Relaxed structures: P4/mbm Mo3B2(100) on Fm-3m Cu(111)

5 cells of Mo3B2(100) on 17 of Cu(111), with [01-1] along [2-31]; the film is strained by +0.9% and −1.5% in the plane and +0.3% along its normal. The learned potential PET-MAD placed the film on the substrate, for up to three pairs of terminations. DFT then relaxed up to 6 Å on each side of the interface, with the rest of the substrate held and the rest of the film rigid, and the same atoms of each slab alone.

The interface (40 B, 102 Cu and 60 Mo atoms), relaxed in r2SCAN+rVV10:
202
Lattice="-1.262 6.5574 0 -13.8817 -2.1858 0 0 0 36" pbc="T T F"
Cu -12.619 -1.462 6.529
Cu -10.095 -1.462 6.529
Cu -13.881 0.724 6.529
Cu -11.357 0.724 6.529
Cu -8.833 0.724 6.529
Cu -6.309 0.724 6.529
Cu -3.785 0.724 6.529
Cu -1.261 0.724 6.529
Cu -12.619 2.91 6.529
Cu -10.095 2.91 6.529
Cu -7.571 2.909 6.529
Cu -5.047 2.91 6.529
Cu -2.523 2.909 6.529
Cu -8.833 5.095 6.529
Cu -6.309 5.095 6.529
Cu -3.785 5.095 6.529
Cu -1.261 5.095 6.529
Cu -13.882 -0.734 8.556
Cu -11.358 -0.734 8.556
Cu -8.834 -0.734 8.556
Cu -6.31 -0.734 8.556
Cu -12.62 1.452 8.556
Cu -10.096 1.452 8.556
Cu -7.572 1.452 8.556
Cu -5.048 1.452 8.556
Cu -2.524 1.452 8.556
Cu -13.882 3.638 8.556
Cu -11.358 3.638 8.556
Cu -8.834 3.638 8.556
Cu -6.31 3.638 8.556
Cu -3.786 3.638 8.556
Cu -1.262 3.638 8.556
Cu -5.048 5.824 8.556
Cu -2.524 5.824 8.556
Cu -13.877 -2.184 10.589
Cu -12.615 0.002 10.589
Cu -10.091 0.002 10.589
Cu -7.567 0.002 10.589
Cu -5.043 0.002 10.589
Cu -2.519 0.002 10.589
Cu -13.877 2.188 10.589
Cu -11.353 2.188 10.589
Cu -8.829 2.188 10.589
Cu -6.305 2.188 10.589
Cu -3.781 2.188 10.589
Cu -1.257 2.188 10.589
Cu -12.615 4.374 10.589
Cu -10.091 4.374 10.589
Cu -7.567 4.374 10.589
Cu -5.043 4.374 10.589
Cu -2.519 4.374 10.589
Cu -12.599 -1.46 12.581
Cu -10.065 -1.45 12.63
Cu -1.27 0.717 12.632
Cu -13.915 0.766 12.633
Cu -11.378 0.755 12.633
Cu -6.32 0.761 12.611
Cu -3.78 0.752 12.636
Cu -12.632 2.938 12.607
Cu -10.102 2.902 12.628
Cu -7.564 2.918 12.598
Cu -5.013 2.942 12.621
Cu -6.314 5.137 12.617
Cu -8.869 0.723 12.683
Cu -2.511 2.939 12.715
Cu -8.85 5.121 12.658
Cu -3.793 5.122 12.69
Cu -1.297 5.091 12.698
Cu -13.818 -0.714 14.522
Cu -11.298 -0.705 14.586
Cu -6.336 -0.635 14.636
Cu -12.684 1.547 14.644
Cu -5.07 1.501 14.643
Cu -13.925 3.648 14.647
Cu -11.38 3.646 14.645
Cu -8.824 3.6 14.6
Cu -6.292 3.686 14.575
Cu -7.63 1.449 14.663
Cu -2.491 1.46 14.7
Cu -5.094 5.9 14.724
Cu -10.171 1.477 14.81
Cu -3.762 3.705 14.763
Cu -2.536 5.845 14.848
Cu -8.827 -0.71 14.885
Cu -1.274 3.622 15.252
Cu -12.54 0.037 16.462
Cu -7.601 4.462 16.485
Cu -0.915 1.37 16.625
Cu -3.811 2.142 16.639
Cu -6.426 2.28 16.584
Cu -10.038 4.078 16.629
Cu -12.673 4.461 16.593
Cu -5.194 4.411 16.71
Cu -2.773 -0.08 16.932
Cu -5.314 0.076 16.851
Cu -8.809 1.942 16.866
Cu -11.692 2.253 16.919
Cu -14.917 3.526 16.895
Cu -10.211 0.013 16.981
Cu -7.766 -0.321 17.431
Cu -2.892 4.283 17.476
Cu -14.068 1.354 17.64
B -1.151 -0.079 18.309
B -10.2 2.57 18.34
B -13.254 3.35 18.292
B -4.12 0.812 18.371
B -7.218 1.607 18.355
Mo -12.989 -1.089 18.723
Mo -2.163 2.001 18.759
Mo -5.152 2.85 18.779
Mo -8.207 3.737 18.77
Mo -11.237 4.617 18.78
Mo -6.065 -0.052 19.54
Mo -9.121 0.831 19.515
Mo -12.118 1.704 19.54
Mo -4.331 5.633 19.518
Mo -1.293 4.808 19.587
B -8.072 -1.196 19.914
B -11.114 -0.319 19.91
B -14.135 0.564 19.898
B -3.274 3.627 19.921
B -6.311 4.476 19.922
Mo -0.959 0.55 20.566
Mo -3.972 1.405 20.593
Mo -6.992 2.265 20.578
Mo -10.023 3.154 20.584
Mo -13.052 4.025 20.567
B -7.695 0.069 21.216
B -10.718 0.944 21.23
B -13.743 1.819 21.228
B -2.915 4.896 21.234
B -5.924 5.753 21.229
Mo -9.702 -1.108 21.667
Mo -12.733 -0.241 21.653
Mo -1.879 2.83 21.669
Mo -4.909 3.701 21.672
Mo -7.932 4.57 21.667
Mo -2.763 -0.016 22.564
Mo -5.789 0.855 22.565
Mo -8.817 1.73 22.555
Mo -11.848 2.604 22.558
Mo -14.88 3.482 22.558
B -0.754 1.175 22.919
B -3.779 2.049 22.926
B -6.81 2.918 22.923
B -9.836 3.795 22.924
B -12.868 4.668 22.921
Mo -7.882 -0.554 23.602
Mo -10.91 0.32 23.602
Mo -13.939 1.195 23.602
Mo -3.086 4.255 23.602
Mo -6.115 5.129 23.602
B -1.141 -0.102 24.279
B -4.17 0.772 24.279
B -7.199 1.646 24.279
B -10.228 2.521 24.279
B -13.256 3.395 24.279
Mo -13.011 -1.102 24.639
Mo -2.158 1.958 24.639
Mo -5.186 2.832 24.639
Mo -8.215 3.707 24.639
Mo -11.244 4.581 24.639
Mo -6.07 -0.014 25.564
Mo -9.099 0.86 25.564
Mo -12.128 1.734 25.564
Mo -1.275 4.794 25.564
Mo -4.303 5.669 25.564
B -8.081 -1.191 25.914
B -11.11 -0.316 25.914
B -14.139 0.558 25.914
B -3.286 3.618 25.914
B -6.314 4.492 25.914
Mo -0.941 0.544 26.602
Mo -3.969 1.418 26.602
Mo -6.998 2.292 26.602
Mo -10.027 3.166 26.602
Mo -13.056 4.041 26.602
B -7.67 0.141 27.327
B -10.698 1.015 27.327
B -13.727 1.89 27.327
B -2.874 4.95 27.327
B -5.903 5.824 27.327
Mo -9.683 -1.05 27.679
Mo -12.712 -0.175 27.679
Mo -1.859 2.885 27.679
Mo -4.888 3.759 27.679
Mo -7.917 4.633 27.679
Mo -2.756 0.024 28.505
Mo -5.784 0.899 28.505
Mo -8.813 1.773 28.505
Mo -11.842 2.647 28.505
Mo -14.87 3.522 28.505
B -0.721 1.228 28.841
B -3.749 2.103 28.841
B -6.778 2.977 28.841
B -9.807 3.851 28.841
B -12.835 4.726 28.841
Mo -7.911 -0.681 29.534
Mo -10.94 0.193 29.534
Mo -13.969 1.068 29.534
Mo -3.116 4.128 29.534
Mo -6.144 5.002 29.534

The strained slab of P4/mbm Mo3B2(100) alone (40 B and 60 Mo atoms), relaxed in r2SCAN+rVV10:
100
Lattice="-1.262 6.5574 0 -13.8817 -2.1858 0 0 0 25.6" pbc="T T F"
B -1.16 -0.035 7.236
B -4.189 0.84 7.236
B -7.218 1.714 7.236
B -10.246 2.588 7.236
B -13.275 3.462 7.236
Mo -13.072 -1.168 7.579
Mo -2.219 1.892 7.579
Mo -5.248 2.766 7.579
Mo -8.277 3.641 7.579
Mo -11.305 4.515 7.579
Mo -6.096 -0.005 8.292
Mo -9.124 0.869 8.292
Mo -12.153 1.743 8.292
Mo -1.3 4.804 8.292
Mo -4.329 5.678 8.292
B -8.105 -1.172 8.644
B -11.133 -0.297 8.644
B -14.162 0.577 8.644
B -3.309 3.637 8.644
B -6.338 4.511 8.644
Mo -0.964 0.566 9.418
Mo -3.993 1.44 9.418
Mo -7.021 2.314 9.418
Mo -10.05 3.189 9.418
Mo -13.079 4.063 9.418
B -7.72 0.09 9.992
B -10.748 0.965 9.992
B -13.777 1.839 9.992
B -2.924 4.899 9.992
B -5.953 5.773 9.992
Mo -9.723 -1.073 10.451
Mo -12.752 -0.199 10.451
Mo -1.899 2.861 10.451
Mo -4.928 3.735 10.451
Mo -7.957 4.61 10.451
Mo -2.794 -0.023 11.367
Mo -5.823 0.851 11.367
Mo -8.852 1.726 11.367
Mo -11.88 2.6 11.367
Mo -14.909 3.474 11.367
B -0.774 1.192 11.721
B -3.803 2.067 11.721
B -6.831 2.941 11.721
B -9.86 3.815 11.721
B -12.889 4.689 11.721
Mo -7.908 -0.541 12.401
Mo -10.936 0.333 12.401
Mo -13.965 1.208 12.401
Mo -3.112 4.268 12.401
Mo -6.141 5.142 12.401
B -1.167 -0.089 13.079
B -4.196 0.785 13.079
B -7.225 1.659 13.079
B -10.254 2.534 13.079
B -13.282 3.408 13.079
Mo -13.036 -1.089 13.438
Mo -2.183 1.971 13.438
Mo -5.212 2.845 13.438
Mo -8.241 3.72 13.438
Mo -11.27 4.594 13.438
Mo -6.096 -0.001 14.363
Mo -9.125 0.873 14.363
Mo -12.154 1.747 14.363
Mo -1.301 4.807 14.363
Mo -4.329 5.682 14.363
B -8.107 -1.178 14.713
B -11.136 -0.303 14.713
B -14.165 0.571 14.713
B -3.312 3.631 14.713
B -6.34 4.506 14.713
Mo -0.967 0.557 15.402
Mo -3.995 1.431 15.402
Mo -7.024 2.305 15.402
Mo -10.053 3.179 15.402
Mo -13.082 4.054 15.402
B -4.667 -0.72 16.126
B -7.695 0.154 16.126
B -10.724 1.028 16.126
B -13.753 1.903 16.126
B -2.9 4.963 16.126
Mo -9.709 -1.037 16.478
Mo -12.738 -0.162 16.478
Mo -1.885 2.898 16.478
Mo -4.914 3.772 16.478
Mo -7.942 4.646 16.478
Mo -2.781 0.037 17.304
Mo -5.81 0.912 17.304
Mo -8.839 1.786 17.304
Mo -11.868 2.661 17.304
Mo -14.896 3.535 17.304
B -11.599 -1.819 17.64
B -0.747 1.242 17.64
B -3.775 2.116 17.64
B -6.804 2.99 17.64
B -9.833 3.865 17.64
Mo -7.937 -0.668 18.333
Mo -10.966 0.207 18.333
Mo -13.995 1.081 18.333
Mo -3.142 4.141 18.333
Mo -6.17 5.015 18.333

The interface (40 B, 102 Cu and 60 Mo atoms), relaxed in r2SCAN+rVV10:
202
Lattice="-1.262 6.5574 0 -13.8817 -2.1858 0 0 0 35.84" pbc="T T F"
Cu -12.619 -1.462 6.521
Cu -10.095 -1.462 6.521
Cu -13.881 0.724 6.521
Cu -11.357 0.724 6.521
Cu -8.833 0.724 6.521
Cu -6.309 0.724 6.521
Cu -3.785 0.724 6.521
Cu -1.261 0.724 6.521
Cu -12.619 2.91 6.521
Cu -10.095 2.91 6.521
Cu -7.571 2.909 6.521
Cu -5.047 2.91 6.521
Cu -2.523 2.909 6.521
Cu -8.833 5.095 6.521
Cu -6.309 5.095 6.521
Cu -3.785 5.095 6.521
Cu -1.261 5.095 6.521
Cu -13.882 -0.734 8.548
Cu -11.358 -0.734 8.548
Cu -8.834 -0.734 8.548
Cu -6.31 -0.734 8.548
Cu -12.62 1.452 8.548
Cu -10.096 1.452 8.548
Cu -7.572 1.452 8.548
Cu -5.048 1.452 8.548
Cu -2.524 1.452 8.548
Cu -13.882 3.638 8.548
Cu -11.358 3.638 8.548
Cu -8.834 3.638 8.548
Cu -6.31 3.638 8.548
Cu -3.786 3.638 8.548
Cu -1.262 3.638 8.548
Cu -5.048 5.824 8.548
Cu -2.524 5.824 8.548
Cu -13.877 -2.184 10.581
Cu -12.615 0.002 10.581
Cu -10.091 0.002 10.581
Cu -7.567 0.002 10.581
Cu -5.043 0.002 10.581
Cu -2.519 0.002 10.581
Cu -13.877 2.188 10.581
Cu -11.353 2.188 10.581
Cu -8.829 2.188 10.581
Cu -6.305 2.188 10.581
Cu -3.781 2.188 10.581
Cu -1.257 2.188 10.581
Cu -12.615 4.374 10.581
Cu -10.091 4.374 10.581
Cu -7.567 4.374 10.581
Cu -5.043 4.374 10.581
Cu -2.519 4.374 10.581
Cu -10.1 -1.456 12.603
Cu -13.87 0.721 12.628
Cu -8.854 0.747 12.648
Cu -11.356 0.774 12.607
Cu -7.605 2.889 12.595
Cu -5.035 2.895 12.575
Cu -2.477 2.888 12.566
Cu -8.796 5.092 12.58
Cu -6.284 5.136 12.597
Cu -3.769 5.137 12.629
Cu -12.609 -1.469 12.651
Cu -6.325 0.749 12.688
Cu -1.239 0.733 12.685
Cu -3.796 0.76 12.674
Cu -12.64 2.948 12.664
Cu -10.125 2.965 12.669
Cu -1.27 5.099 12.694
Cu -8.74 -0.818 14.537
Cu -6.329 3.616 14.465
Cu -3.684 3.576 14.477
Cu -11.292 -0.616 14.587
Cu -12.663 1.507 14.64
Cu -6.288 -0.764 14.666
Cu -13.738 -0.729 14.738
Cu -2.519 1.424 14.728
Cu -10.142 1.596 14.715
Cu -8.788 3.622 14.697
Cu -1.26 3.562 14.689
Cu -5.033 5.867 14.7
Cu -7.638 1.444 14.797
Cu -13.95 3.603 14.849
Cu -11.472 3.701 14.845
Cu -2.522 5.89 14.814
Cu -5.132 1.453 14.876
Cu -4.968 4.034 16.28
Cu -9.747 -0.033 16.426
Cu -11.847 -1.536 16.691
Cu -7.475 -0.081 16.747
Cu -1.115 1.575 16.729
Cu -7.243 3.254 16.661
Cu -9.976 4.212 16.706
Cu -2.604 4.318 16.655
Cu -5.148 -0.716 16.827
Cu -11.706 1.036 16.751
Cu -14.025 1.784 16.82
Cu -3.718 1.992 16.796
Cu -2.735 -0.264 17.154
Cu -9.11 2.062 17.634
Cu -1.215 6.109 17.672
Cu -5.905 1.425 17.761
Cu -12.026 3.131 17.761
Mo -13.046 -0.1 18.636
Mo -8.196 4.715 18.638
Mo -9.982 -0.972 18.669
Mo -2.12 2.934 18.696
Mo -5.156 3.858 18.667
B -7.195 2.699 18.848
B -10.195 3.56 18.842
B -1.16 0.899 18.851
B -4.109 1.82 18.913
B -13.265 4.454 18.854
Mo -4.804 -0.377 19.431
Mo -7.863 0.473 19.423
Mo -10.924 1.337 19.432
Mo -3.069 5.268 19.448
Mo -13.931 2.218 19.456
B -11.612 -0.874 20.213
B -0.724 2.163 20.248
B -3.758 3.056 20.245
B -6.792 3.938 20.212
B -9.813 4.8 20.212
Mo -13.623 -2.123 20.573
Mo -2.762 0.935 20.587
Mo -5.801 1.827 20.584
Mo -8.824 2.693 20.554
Mo -11.858 3.567 20.569
Mo -6.649 -0.964 21.46
Mo -9.686 -0.097 21.471
Mo -12.718 0.777 21.477
Mo -1.858 3.832 21.49
Mo -4.89 4.716 21.486
B -4.655 0.202 21.83
B -7.684 1.072 21.824
B -10.711 1.946 21.821
B -13.736 2.822 21.836
B -2.884 5.875 21.836
Mo -11.788 -1.539 22.509
Mo -0.934 1.521 22.521
Mo -3.969 2.397 22.521
Mo -6.998 3.274 22.508
Mo -10.02 4.144 22.504
B -8.073 -0.212 23.169
B -11.099 0.664 23.174
B -14.126 1.538 23.182
B -3.276 4.599 23.182
B -6.31 5.474 23.175
Mo -3.025 0.117 23.578
Mo -6.058 0.992 23.574
Mo -9.082 1.866 23.569
Mo -12.106 2.741 23.574
Mo -1.256 5.799 23.577
Mo -9.973 -0.987 24.473
Mo -13.001 -0.112 24.473
Mo -2.148 2.948 24.473
Mo -5.177 3.822 24.473
Mo -8.206 4.696 24.473
B -1.133 0.886 24.86
B -4.161 1.76 24.86
B -7.19 2.635 24.86
B -10.219 3.509 24.86
B -13.248 4.383 24.86
Mo -4.849 -0.442 25.487
Mo -7.877 0.432 25.487
Mo -10.906 1.307 25.487
Mo -13.935 2.181 25.487
Mo -3.082 5.241 25.487
B -11.594 -0.903 26.194
B -0.741 2.157 26.194
B -3.769 3.031 26.194
B -6.798 3.905 26.194
B -9.827 4.78 26.194
Mo -13.598 -2.056 26.608
Mo -2.745 1.004 26.608
Mo -5.774 1.878 26.608
Mo -8.803 2.753 26.608
Mo -11.832 3.627 26.608
Mo -6.672 -1.016 27.421
Mo -9.701 -0.142 27.421
Mo -12.73 0.733 27.421
Mo -1.877 3.793 27.421
Mo -4.906 4.667 27.421
B -4.644 0.215 27.791
B -7.673 1.09 27.791
B -10.701 1.964 27.791
B -13.73 2.838 27.791
B -2.877 5.898 27.791
Mo -11.792 -1.529 28.616
Mo -0.939 1.531 28.616
Mo -3.968 2.406 28.616
Mo -6.997 3.28 28.616
Mo -10.025 4.154 28.616
B -8.051 -0.163 29.014
B -11.079 0.711 29.014
B -14.108 1.586 29.014
B -3.255 4.646 29.014
B -6.284 5.52 29.014
Mo -3.067 -0.008 29.368
Mo -6.095 0.866 29.368
Mo -9.124 1.74 29.368
Mo -12.153 2.615 29.368
Mo -1.3 5.675 29.368

The strained slab of P4/mbm Mo3B2(100) alone (40 B and 60 Mo atoms), relaxed in r2SCAN+rVV10:
100
Lattice="-1.262 6.5574 0 -13.8817 -2.1858 0 0 0 24" pbc="T T F"
Mo -9.979 -1.035 6.67
Mo -13.007 -0.161 6.67
Mo -2.155 2.899 6.67
Mo -5.183 3.773 6.67
Mo -8.212 4.647 6.67
B -1.1 0.945 6.994
B -4.129 1.82 6.994
B -7.157 2.694 6.994
B -10.186 3.568 6.994
B -13.215 4.443 6.994
Mo -4.832 -0.38 7.357
Mo -7.86 0.494 7.357
Mo -10.889 1.369 7.357
Mo -13.918 2.243 7.357
Mo -3.065 5.303 7.357
B -11.574 -0.865 8.231
B -0.721 2.195 8.231
B -3.75 3.069 8.231
B -6.779 3.943 8.231
B -9.807 4.817 8.231
Mo -13.614 -2.122 8.621
Mo -2.761 0.938 8.621
Mo -5.79 1.812 8.621
Mo -8.819 2.687 8.621
Mo -11.847 3.561 8.621
Mo -6.644 -0.938 9.405
Mo -9.672 -0.064 9.405
Mo -12.701 0.81 9.405
Mo -1.848 3.87 9.405
Mo -4.877 4.745 9.405
B -4.64 0.208 9.829
B -7.669 1.082 9.829
B -10.698 1.957 9.829
B -13.726 2.831 9.829
B -2.873 5.891 9.829
Mo -11.775 -1.514 10.509
Mo -0.922 1.546 10.509
Mo -3.951 2.421 10.509
Mo -6.979 3.295 10.509
Mo -10.008 4.169 10.509
B -8.06 -0.198 11.149
B -11.089 0.677 11.149
B -14.117 1.551 11.149
B -3.264 4.611 11.149
B -6.293 5.486 11.149
Mo -3.012 0.124 11.578
Mo -6.041 0.998 11.578
Mo -9.069 1.873 11.578
Mo -12.098 2.747 11.578
Mo -1.245 5.807 11.578
Mo -9.958 -0.972 12.461
Mo -12.986 -0.098 12.461
Mo -2.134 2.962 12.461
Mo -5.162 3.836 12.461
Mo -8.191 4.711 12.461
B -1.118 0.9 12.848
B -4.147 1.775 12.848
B -7.175 2.649 12.848
B -10.204 3.523 12.848
B -13.233 4.398 12.848
Mo -4.834 -0.428 13.474
Mo -7.863 0.447 13.474
Mo -10.891 1.321 13.474
Mo -13.92 2.195 13.474
Mo -3.067 5.255 13.474
B -11.579 -0.889 14.182
B -0.726 2.171 14.182
B -3.754 3.045 14.182
B -6.783 3.92 14.182
B -9.812 4.794 14.182
Mo -13.583 -2.042 14.595
Mo -2.73 1.019 14.595
Mo -5.759 1.893 14.595
Mo -8.788 2.767 14.595
Mo -11.817 3.642 14.595
Mo -6.657 -1.002 15.408
Mo -9.686 -0.127 15.408
Mo -12.715 0.747 15.408
Mo -1.862 3.807 15.408
Mo -4.891 4.681 15.408
B -4.629 0.23 15.778
B -7.658 1.104 15.778
B -10.687 1.978 15.778
B -13.715 2.853 15.778
B -2.862 5.913 15.778
Mo -11.777 -1.514 16.603
Mo -0.924 1.546 16.603
Mo -3.953 2.42 16.603
Mo -6.982 3.294 16.603
Mo -10.01 4.169 16.603
B -8.036 -0.149 17.002
B -11.065 0.726 17.002
B -14.093 1.6 17.002
B -3.24 4.66 17.002
B -6.269 5.534 17.002
Mo -3.052 0.006 17.356
Mo -6.08 0.88 17.356
Mo -9.109 1.755 17.356
Mo -12.138 2.629 17.356
Mo -1.285 5.689 17.356

The interface (40 B, 102 Cu and 60 Mo atoms), relaxed in r2SCAN+rVV10:
202
Lattice="-1.262 6.5574 0 -13.8817 -2.1858 0 0 0 38.4" pbc="T T F"
Cu -12.619 -1.462 7.654
Cu -10.095 -1.462 7.654
Cu -13.881 0.724 7.654
Cu -11.357 0.724 7.654
Cu -8.833 0.724 7.654
Cu -6.309 0.724 7.654
Cu -3.785 0.724 7.654
Cu -1.261 0.724 7.654
Cu -12.619 2.91 7.654
Cu -10.095 2.91 7.654
Cu -7.571 2.909 7.654
Cu -5.047 2.91 7.654
Cu -2.523 2.909 7.654
Cu -8.833 5.095 7.654
Cu -6.309 5.095 7.654
Cu -3.785 5.095 7.654
Cu -1.261 5.095 7.654
Cu -13.882 -0.734 9.682
Cu -11.358 -0.734 9.682
Cu -8.834 -0.734 9.682
Cu -6.31 -0.734 9.682
Cu -12.62 1.452 9.682
Cu -10.096 1.452 9.682
Cu -7.572 1.452 9.682
Cu -5.048 1.452 9.682
Cu -2.524 1.452 9.682
Cu -13.882 3.638 9.682
Cu -11.358 3.638 9.682
Cu -8.834 3.638 9.682
Cu -6.31 3.638 9.682
Cu -3.786 3.638 9.682
Cu -1.262 3.638 9.682
Cu -5.048 5.824 9.682
Cu -2.524 5.824 9.682
Cu -13.877 -2.184 11.714
Cu -12.615 0.002 11.714
Cu -10.091 0.002 11.714
Cu -7.567 0.002 11.714
Cu -5.043 0.002 11.714
Cu -2.519 0.002 11.714
Cu -13.877 2.188 11.714
Cu -11.353 2.188 11.714
Cu -8.829 2.188 11.714
Cu -6.305 2.188 11.714
Cu -3.781 2.188 11.714
Cu -1.257 2.188 11.714
Cu -12.615 4.374 11.714
Cu -10.091 4.374 11.714
Cu -7.567 4.374 11.714
Cu -5.043 4.374 11.714
Cu -2.519 4.374 11.714
Cu -13.949 0.709 13.687
Cu -11.318 0.7 13.68
Cu -8.759 0.7 13.729
Cu -6.272 0.771 13.74
Cu -12.615 2.972 13.72
Cu -8.887 5.064 13.725
Cu -6.303 5.075 13.73
Cu -10.129 -1.444 13.842
Cu -3.762 0.742 13.756
Cu -1.261 0.74 13.847
Cu -10.09 2.937 13.751
Cu -2.571 2.909 13.762
Cu -3.732 5.076 13.757
Cu -1.246 5.15 13.763
Cu -12.636 -1.4 13.874
Cu -7.581 2.933 13.856
Cu -5.066 2.933 13.869
Cu -12.639 1.394 15.482
Cu -6.416 -0.757 15.58
Cu -10.012 1.413 15.592
Cu -4.988 5.775 15.649
Cu -1.324 3.672 15.683
Cu -13.836 3.629 15.843
Cu -8.918 -0.767 15.887
Cu -7.53 1.432 15.851
Cu -4.949 1.381 15.887
Cu -2.48 1.56 15.909
Cu -11.306 3.587 15.872
Cu -2.542 5.862 15.908
Cu -3.832 3.631 15.989
Cu -8.819 3.689 16.038
Cu -13.882 -0.655 16.068
Cu -11.368 -0.727 16.113
Cu -6.314 3.627 16.058
Cu -11.407 1.59 17.405
Cu -5.174 -0.771 17.465
Cu -13.767 1.62 17.536
Cu -9.035 1.941 17.748
Cu -7.517 -0.463 17.783
Cu -2.965 0.172 17.755
Cu -6.179 1.773 17.902
Cu -15.064 4.222 17.886
Cu -2.314 4.18 17.867
Cu -12.484 3.977 17.988
Cu -3.828 2.376 18.389
Cu -10.045 4.118 18.399
Cu -12.475 -0.364 18.497
Cu -1.199 1.919 18.546
Cu -7.485 3.795 18.492
Cu -9.989 -0.34 18.81
Cu -5.083 4.394 18.905
Mo -4.921 0.19 19.677
Mo -7.872 1.085 19.731
Mo -11.018 1.961 19.715
Mo -14.021 2.701 19.705
Mo -3.01 5.862 19.694
B -8.526 -1.077 20.272
B -3.684 3.713 20.31
B -11.587 -0.174 20.39
B -0.747 2.858 20.414
B -6.792 4.633 20.353
Mo -5.818 2.461 20.735
Mo -13.651 -1.477 20.768
Mo -2.796 1.551 20.772
Mo -8.877 3.325 20.782
Mo -11.893 4.207 20.752
Mo -6.69 -0.335 21.616
Mo -9.712 0.549 21.609
Mo -12.757 1.416 21.646
Mo -4.907 5.352 21.614
Mo -1.897 4.469 21.652
B -1.644 -0.024 21.99
B -4.673 0.852 21.969
B -7.697 1.742 21.991
B -10.739 2.61 21.985
B -13.761 3.485 21.967
Mo -11.806 -0.883 22.634
Mo -3.987 3.049 22.62
Mo -7.008 3.931 22.626
Mo -10.046 4.811 22.619
Mo -0.957 2.176 22.653
B -5.058 -0.43 23.344
B -8.098 0.447 23.352
B -11.116 1.317 23.355
B -14.152 2.198 23.371
B -3.309 5.25 23.357
Mo -3.058 0.752 23.713
Mo -6.083 1.623 23.696
Mo -9.114 2.504 23.713
Mo -12.143 3.375 23.705
Mo -1.289 6.433 23.713
Mo -10.004 -0.355 24.627
Mo -13.032 0.515 24.638
Mo -2.186 3.577 24.638
Mo -5.211 4.45 24.625
Mo -8.239 5.326 24.631
B -12.008 -1.532 24.987
B -1.158 1.527 24.994
B -4.186 2.403 24.983
B -7.214 3.276 24.983
B -10.242 4.153 24.983
Mo -4.874 0.2 25.668
Mo -7.903 1.075 25.668
Mo -10.932 1.949 25.668
Mo -13.96 2.823 25.668
Mo -3.108 5.883 25.668
B -8.584 -1.122 26.343
B -11.613 -0.248 26.343
B -0.76 2.812 26.343
B -3.789 3.686 26.343
B -6.818 4.561 26.343
Mo -13.634 -1.456 26.693
Mo -2.781 1.604 26.693
Mo -5.809 2.478 26.693
Mo -8.838 3.353 26.693
Mo -11.867 4.227 26.693
Mo -6.677 -0.314 27.603
Mo -9.706 0.561 27.603
Mo -12.735 1.435 27.603
Mo -1.882 4.495 27.603
Mo -4.91 5.37 27.603
B -1.637 -0.009 28.078
B -4.666 0.866 28.078
B -7.695 1.74 28.078
B -10.724 2.614 28.078
B -13.752 3.489 28.078
Mo -11.808 -0.869 28.643
Mo -0.955 2.191 28.643
Mo -3.983 3.065 28.643
Mo -7.012 3.94 28.643
Mo -10.041 4.814 28.643
B -5.068 -0.433 29.375
B -8.097 0.441 29.375
B -11.125 1.315 29.375
B -14.154 2.189 29.375
B -3.301 5.25 29.375
Mo -3.058 0.736 29.794
Mo -6.087 1.61 29.794
Mo -9.115 2.484 29.794
Mo -12.144 3.359 29.794
Mo -1.291 6.419 29.794
Mo -10.023 -0.403 30.496
Mo -13.052 0.472 30.496
Mo -2.199 3.532 30.496
Mo -5.228 4.406 30.496
Mo -8.256 5.281 30.496
B -11.986 -1.454 30.8
B -1.133 1.607 30.8
B -4.162 2.481 30.8
B -7.191 3.355 30.8
B -10.22 4.23 30.8
